Relaxed structures from a DFT study of Al(N(CH3)2)2 adsorbed on Al-terminated Al3Ta(110)

They can include metastable forms and reference structures, such as a clean host or a free molecule. Learned potentials proposed many of the starting structures, and made any amorphous part.

A slab (Al67C4H12N2Ta18), relaxed in rev-vdW-DF2 with the first 48 atoms held:
103
Lattice="10.8783 0 0 -2.7196 12.8247 0 0 0 25" pbc="T T F"
Al 1.36 2.138 6
Al 4.079 2.138 6
Al 6.799 2.138 6
Al 9.518 2.138 6
Al -1.36 6.412 6
Al 1.36 6.412 6
Al 4.079 6.412 6
Al 6.799 6.412 6
Al -1.36 10.687 6
Al 1.36 10.687 6
Al 4.079 10.687 6
Al 6.799 10.687 6
Al 0 0 7.36
Ta 2.72 0 7.36
Al 5.439 0 7.36
Ta 8.159 0 7.36
Ta 0 4.275 7.36
Al 2.72 4.275 7.36
Ta 5.439 4.275 7.36
Al 8.159 4.275 7.36
Al 0 8.55 7.36
Ta 2.72 8.55 7.36
Al 5.439 8.55 7.36
Ta 8.159 8.55 7.36
Al 1.36 2.138 8.72
Al 4.079 2.138 8.72
Al 6.799 2.138 8.72
Al 9.518 2.138 8.72
Al -1.36 6.412 8.72
Al 1.36 6.412 8.72
Al 4.079 6.412 8.72
Al 6.799 6.412 8.72
Al -1.36 10.687 8.72
Al 1.36 10.687 8.72
Al 4.079 10.687 8.72
Al 6.799 10.687 8.72
Ta 0 0 10.079
Al 2.72 0 10.079
Ta 5.439 0 10.079
Al 8.159 0 10.079
Al 0 4.275 10.079
Ta 2.72 4.275 10.079
Al 5.439 4.275 10.079
Ta 8.159 4.275 10.079
Ta 0 8.55 10.079
Al 2.72 8.55 10.079
Ta 5.439 8.55 10.079
Al 8.159 8.55 10.079
Al 1.36 2.127 11.445
Al 4.077 2.128 11.399
Al 6.796 2.136 11.409
Al 9.52 2.143 11.399
Al -1.36 6.423 11.444
Al 1.358 6.408 11.396
Al 4.082 6.413 11.409
Al 6.801 6.421 11.399
Al -1.36 10.687 11.422
Al 1.358 10.687 11.417
Al 4.079 10.687 11.411
Al 6.8 10.688 11.417
Ta 0.001 4.276 12.741
Ta 2.726 0.009 12.81
Ta 5.439 4.275 12.774
Ta 8.152 8.541 12.81
Ta 2.718 8.556 12.782
Ta 5.44 12.818 12.781
Al 2.731 4.236 12.949
Al 8.148 4.313 12.949
Al 5.43 8.56 12.998
Al 2.729 12.815 12.998
Al 0.009 0.027 13.054
Al -0.01 8.523 13.055
Al 4.114 2.12 14.017
Al 6.8 2.145 14.05
Al 9.467 2.121 14.006
Al 1.411 6.426 14
Al 4.078 6.404 14.049
Al 6.764 6.429 14.016
Al -1.36 10.687 14.067
Al 1.355 10.691 14.053
Al 4.079 10.687 14.053
Al 6.803 10.684 14.053
Al 1.399 2.15 14.225
Al 9.48 6.399 14.225
Al -0.008 4.268 15.325
H 2.843 4.196 16.14
H 8.021 4.368 16.146
N 1.122 2.945 16.192
N -1.124 5.603 16.192
H 10.435 1.587 16.678
H 0.455 6.948 16.672
C 2.365 3.459 16.806
C 8.508 5.101 16.809
H 3.081 2.636 16.982
H 7.801 5.931 16.987
C 0.495 1.97 17.11
C -0.485 6.571 17.108
H 1.169 1.111 17.276
H -1.151 7.435 17.279
H 2.155 3.943 17.777
H 8.716 4.616 17.781
H 0.273 2.43 18.09
H -0.26 6.107 18.086

A slab (Al67C4H12N2Ta18), relaxed in rev-vdW-DF2 with the first 48 atoms held:
103
Lattice="10.8783 0 0 -2.7196 12.8247 0 0 0 25" pbc="T T F"
Al 1.36 2.138 6
Al 4.079 2.138 6
Al 6.799 2.138 6
Al 9.518 2.138 6
Al -1.36 6.412 6
Al 1.36 6.412 6
Al 4.079 6.412 6
Al 6.799 6.412 6
Al -1.36 10.687 6
Al 1.36 10.687 6
Al 4.079 10.687 6
Al 6.799 10.687 6
Al 0 0 7.36
Ta 2.72 0 7.36
Al 5.439 0 7.36
Ta 8.159 0 7.36
Ta 0 4.275 7.36
Al 2.72 4.275 7.36
Ta 5.439 4.275 7.36
Al 8.159 4.275 7.36
Al 0 8.55 7.36
Ta 2.72 8.55 7.36
Al 5.439 8.55 7.36
Ta 8.159 8.55 7.36
Al 1.36 2.138 8.72
Al 4.079 2.138 8.72
Al 6.799 2.138 8.72
Al 9.518 2.138 8.72
Al -1.36 6.412 8.72
Al 1.36 6.412 8.72
Al 4.079 6.412 8.72
Al 6.799 6.412 8.72
Al -1.36 10.687 8.72
Al 1.36 10.687 8.72
Al 4.079 10.687 8.72
Al 6.799 10.687 8.72
Ta 0 0 10.079
Al 2.72 0 10.079
Ta 5.439 0 10.079
Al 8.159 0 10.079
Al 0 4.275 10.079
Ta 2.72 4.275 10.079
Al 5.439 4.275 10.079
Ta 8.159 4.275 10.079
Ta 0 8.55 10.079
Al 2.72 8.55 10.079
Ta 5.439 8.55 10.079
Al 8.159 8.55 10.079
Al 1.359 2.138 11.444
Al 4.078 2.137 11.377
Al 6.802 2.142 11.413
Al 9.523 2.144 11.391
Al 1.358 6.41 11.418
Al 4.076 6.413 11.413
Al 6.794 6.412 11.411
Al 9.514 6.415 11.414
Al -1.36 10.686 11.445
Al 1.36 10.688 11.377
Al 4.082 10.683 11.414
Al 6.802 10.681 11.391
Ta 2.736 0.001 12.832
Ta 8.17 0 12.78
Ta -0.015 4.274 12.788
Ta 5.433 4.28 12.784
Ta 2.714 8.548 12.784
Ta 8.143 8.548 12.787
Al 5.473 0 12.954
Al 2.715 4.285 13.016
Al 8.143 4.293 12.994
Al -0.004 8.539 13.017
Al 5.422 8.531 12.993
Al -2.714 12.823 13.034
Al 4.109 2.142 13.962
Al 9.475 2.164 13.989
Al 1.387 10.684 13.963
Al 6.758 10.659 13.99
Al 6.796 2.142 14.053
Al 1.352 6.409 14.062
Al 4.07 6.41 14.058
Al 6.794 6.42 14.051
Al 9.514 6.41 14.056
Al 4.077 10.683 14.053
Al 1.302 2.275 14.193
Al -1.418 10.547 14.196
Al 2.091 0 15.36
N 1.497 1.651 16.203
N -1.222 11.174 16.205
H 10.324 1.123 16.44
H 7.605 11.698 16.442
H 3.493 2.372 16.47
H 0.775 10.456 16.473
C 0.229 1.694 16.96
C 2.504 2.427 16.958
H 2.216 3.492 17.012
H -0.5 9.337 17.021
C -0.212 10.402 16.962
C 8.39 11.131 16.963
H -0.123 2.737 17.06
H 8.041 10.089 17.07
H 0.359 1.274 17.973
H 2.611 2.039 17.987
H -0.105 10.794 17.99
H -2.358 11.557 17.975
